Relaxed crystal structures

CaScIr (P4/nmm), relaxed in r2SCAN:
{"group": "P4/nmm", "origin": 2, "cell": {"a": 4.365, "c": 7.334}, "sites": [["Sc", "2a", 0.75, 0.25, 0], ["Ir", "2c", 0.25, 0.25, 0.2114], ["Ca", "2c", 0.25, 0.25, 0.6374]]}

SrScIr (P4/nmm), relaxed in r2SCAN:
{"group": "P4/nmm", "origin": 2, "cell": {"a": 4.442, "c": 7.776}, "sites": [["Sc", "2a", 0.75, 0.25, 0], ["Ir", "2c", 0.25, 0.25, 0.1959], ["Sr", "2c", 0.25, 0.25, 0.6459]]}

BaScIr (P4/nmm), relaxed in r2SCAN:
{"group": "P4/nmm", "origin": 2, "cell": {"a": 4.388, "c": 9.388}, "sites": [["Sc", "2a", 0.75, 0.25, 0], ["Ir", "2c", 0.25, 0.25, 0.163], ["Ba", "2c", 0.25, 0.25, 0.6793]]}

BaSc4Ir4 (P4/nmm), relaxed in r2SCAN:
{"group": "P4/nmm", "origin": 2, "cell": {"a": 4.467, "c": 18.619}, "sites": [["Sc", "4f", 0.75, 0.25, 0.0885], ["Sc", "4f", 0.75, 0.25, 0.2656], ["Ir", "2c", 0.25, 0.25, 0.9999], ["Ir", "2c", 0.25, 0.25, 0.1768], ["Ir", "2c", 0.25, 0.25, 0.8216], ["Ir", "2c", 0.25, 0.25, 0.3493], ["Ba", "2c", 0.25, 0.25, 0.5755]]}

BaSc4RuIr3 (P4/nmm), relaxed in r2SCAN:
{"group": "P4/nmm", "origin": 2, "cell": {"a": 4.487, "c": 18.293}, "sites": [["Sc", "4f", 0.75, 0.25, 0.0898], ["Sc", "4f", 0.75, 0.25, 0.2652], ["Ir", "2c", 0.25, 0.25, 0.9997], ["Ir", "2c", 0.25, 0.25, 0.1779], ["Ru", "2c", 0.25, 0.25, 0.8206], ["Ir", "2c", 0.25, 0.25, 0.3517], ["Ba", "2c", 0.25, 0.25, 0.576]]}

BaSc4Ir3Cu (P4/nmm), relaxed in r2SCAN:
{"group": "P4/nmm", "origin": 2, "cell": {"a": 4.488, "c": 18.878}, "sites": [["Sc", "4f", 0.75, 0.25, 0.087], ["Sc", "4f", 0.75, 0.25, 0.2609], ["Ir", "2c", 0.25, 0.25, 0.9991], ["Ir", "2c", 0.25, 0.25, 0.1724], ["Cu", "2c", 0.25, 0.25, 0.8254], ["Ir", "2c", 0.25, 0.25, 0.3401], ["Ba", "2c", 0.25, 0.25, 0.5814]]}

Ba2Sc8Ir5Cu3 (I4/mmm), relaxed in r2SCAN:
{"group": "I4/mmm", "cell": {"a": 4.504, "c": 37.511}, "sites": [["Ir", "2a", 0, 0, 0], ["Cu", "2b", 0, 0, 0.5], ["Sc", "8g", 0, 0.5, 0.0436], ["Sc", "8g", 0, 0.5, 0.1304], ["Cu", "4e", 0, 0, 0.0866], ["Ir", "4e", 0, 0, 0.4131], ["Ir", "4e", 0, 0, 0.1696], ["Ba", "4e", 0, 0, 0.2913]]}

Ba2Sc8Mg3Ir5 (I4/mmm), relaxed in r2SCAN:
{"group": "I4/mmm", "cell": {"a": 4.626, "c": 38.414}, "sites": [["Ir", "2a", 0, 0, 0], ["Mg", "2b", 0, 0, 0.5], ["Sc", "8g", 0, 0.5, 0.0444], ["Sc", "8g", 0, 0.5, 0.1326], ["Mg", "4e", 0, 0, 0.0889], ["Ir", "4e", 0, 0, 0.4129], ["Ir", "4e", 0, 0, 0.1675], ["Ba", "4e", 0, 0, 0.2918]]}

Ba2Sc8Co3Ir5 (I4/mmm), relaxed in r2SCAN:
{"group": "I4/mmm", "cell": {"a": 4.484, "c": 37.228}, "sites": [["Ir", "2a", 0, 0, 0], ["Co", "2b", 0, 0, 0.5], ["Sc", "8g", 0, 0.5, 0.0429], ["Sc", "8g", 0, 0.5, 0.1287], ["Co", "4e", 0, 0, 0.0864], ["Ir", "4e", 0, 0, 0.4136], ["Ir", "4e", 0, 0, 0.1691], ["Ba", "4e", 0, 0, 0.292]]}

Ba2Sc8Ir5Cu3 (I4/mmm), relaxed in PBEsol:
{"group": "I4/mmm", "cell": {"a": 4.471, "c": 36.071}, "sites": [["Ir", "2a", 0, 0, 0], ["Cu", "2b", 0, 0, 0.5], ["Sc", "8g", 0, 0.5, 0.045], ["Sc", "8g", 0, 0.5, 0.1346], ["Cu", "4e", 0, 0, 0.0891], ["Ir", "4e", 0, 0, 0.4102], ["Ir", "4e", 0, 0, 0.1756], ["Ba", "4e", 0, 0, 0.2866]]}

Ba2Sc8Ir5Pd3 (I4/mmm), relaxed in PBEsol:
{"group": "I4/mmm", "cell": {"a": 4.516, "c": 35.666}, "sites": [["Ir", "2a", 0, 0, 0], ["Pd", "2b", 0, 0, 0.5], ["Sc", "8g", 0, 0.5, 0.0457], ["Sc", "8g", 0, 0.5, 0.1369], ["Pd", "4e", 0, 0, 0.0905], ["Ir", "4e", 0, 0, 0.4087], ["Ir", "4e", 0, 0, 0.1783], ["Ba", "4e", 0, 0, 0.284]]}

Ba2Sc8Ir5Al3 (I4/mmm), relaxed in PBEsol:
{"group": "I4/mmm", "cell": {"a": 4.54, "c": 36.961}, "sites": [["Ir", "2a", 0, 0, 0], ["Al", "2b", 0, 0, 0.5], ["Sc", "8g", 0, 0.5, 0.0452], ["Sc", "8g", 0, 0.5, 0.1356], ["Al", "4e", 0, 0, 0.0913], ["Ir", "4e", 0, 0, 0.4108], ["Ir", "4e", 0, 0, 0.1722], ["Ba", "4e", 0, 0, 0.2872]]}

BaSc4Ir3Zn (P4/nmm), relaxed in PBEsol:
{"group": "P4/nmm", "origin": 2, "cell": {"a": 4.488, "c": 18.12}, "sites": [["Sc", "4f", 0.75, 0.25, 0.0892], ["Sc", "4f", 0.75, 0.25, 0.2715], ["Ir", "2c", 0.25, 0.25, 0.0014], ["Zn", "2c", 0.25, 0.25, 0.1801], ["Ir", "2c", 0.25, 0.25, 0.8187], ["Ir", "2c", 0.25, 0.25, 0.3517], ["Ba", "2c", 0.25, 0.25, 0.5727]]}

Ba2Sc8Ir5Cu3 (P4/nmm), relaxed in r2SCAN:
{"group": "P4/nmm", "origin": 2, "cell": {"a": 4.516, "c": 38.694}, "sites": [["Sc", "4f", 0.75, 0.25, 0.0422], ["Sc", "4f", 0.75, 0.25, 0.1265], ["Sc", "4f", 0.75, 0.25, 0.2107], ["Sc", "4f", 0.75, 0.25, 0.2947], ["Ir", "2c", 0.25, 0.25, 0.0003], ["Cu", "2c", 0.25, 0.25, 0.0841], ["Ir", "2c", 0.25, 0.25, 0.9149], ["Ir", "2c", 0.25, 0.25, 0.1689], ["Cu", "2c", 0.25, 0.25, 0.8317], ["Cu", "2c", 0.25, 0.25, 0.2529], ["Ir", "2c", 0.25, 0.25, 0.7475], ["Ir", "2c", 0.25, 0.25, 0.332], ["Ba", "2c", 0.25, 0.25, 0.6286], ["Ba", "2c", 0.25, 0.25, 0.4595]]}

Ba2Sc8Ir5Cu3 (I4/mmm), relaxed in r2SCAN:
{"group": "I4/mmm", "cell": {"a": 4.462, "c": 40.764}, "sites": [["Ir", "2a", 0, 0, 0], ["Cu", "2b", 0, 0, 0.5], ["Sc", "8g", 0, 0.5, 0.0405], ["Sc", "8g", 0, 0.5, 0.1217], ["Ir", "4e", 0, 0, 0.0821], ["Ir", "4e", 0, 0, 0.4177], ["Cu", "4e", 0, 0, 0.1642], ["Ba", "4e", 0, 0, 0.2972]]}
